Relaxed crystal structures

CuGaS2 (I-42d), relaxed in HSEsol:
{"group": "I-42d", "cell": {"a": 5.299, "c": 10.435}, "sites": [["Cu", "4a", 0, 0, 0], ["Ga", "4b", 0, 0, 0.5], ["S", "8d", 0.2527, 0.25, 0.125]]}
